Relaxed surfaces of ScRhSb (Pnma)

Miller indices refer to the conventional cell with roughly a = 6.9 Å, b = 4.4 Å, c = 7.5 Å. A slab's termination, or an adsorbate's site, needn't be the most stable one. Unless it was free, the lattice is the bulk crystal's, which may come from another functional.

A (101) slab with O added as an adsorbate (ORh16Sb16Sc16), relaxed in RPBE with the first 24 atoms held:
49
Lattice="8.9702 0 0 0 10.3723 0 0 0 23.1646" pbc="T T F"
Sb 1.121 0.207 6.111
Sb 5.606 0.207 6.111
Sc 3.364 2.156 6.505
Sc 7.849 2.156 6.505
Sb 1.121 4.23 6.532
Sb 5.606 4.23 6.532
Sc 1.121 7.472 6.592
Sc 5.606 7.472 6.592
Rh 3.364 5.507 6.911
Rh 7.849 5.507 6.911
Rh 3.364 9.535 7.194
Rh 7.849 9.535 7.194
Rh 1.121 2.119 8.315
Rh 5.606 2.119 8.315
Sb 3.364 7.42 8.721
Sb 7.849 7.42 8.721
Rh 1.121 5.939 8.83
Rh 5.606 5.939 8.83
Sc 1.121 9.495 9.098
Sc 5.606 9.495 9.098
Sc 3.364 4.103 9.206
Sc 7.849 4.103 9.206
Sb 3.364 1.092 9.377
Sb 7.849 1.092 9.377
Sb 5.606 4.703 11.188
Sb 1.122 4.767 11.215
Sc 1.121 1.793 11.376
Sc 5.607 1.701 11.454
Sc 3.395 6.87 11.559
Sc 7.819 6.869 11.558
Sb 1.123 8.801 11.896
Rh 3.375 10.242 11.864
Rh 7.839 10.239 11.865
Sb 5.606 8.785 12.215
Rh 3.376 4.22 12.613
Rh 7.838 4.219 12.61
Rh 5.607 6.314 13.314
Rh 1.122 6.47 13.324
Rh 1.122 0.606 13.651
Rh 5.608 0.482 13.788
Sb 3.399 1.768 13.844
Sb 7.815 1.769 13.843
Sc 1.121 3.753 14.2
Sc 5.607 3.772 14.313
Sc 2.763 8.763 14.419
Sc 8.433 8.758 14.41
Sb 3.363 5.838 14.861
Sb 7.85 5.835 14.861
O 1.11 9.19 15.333
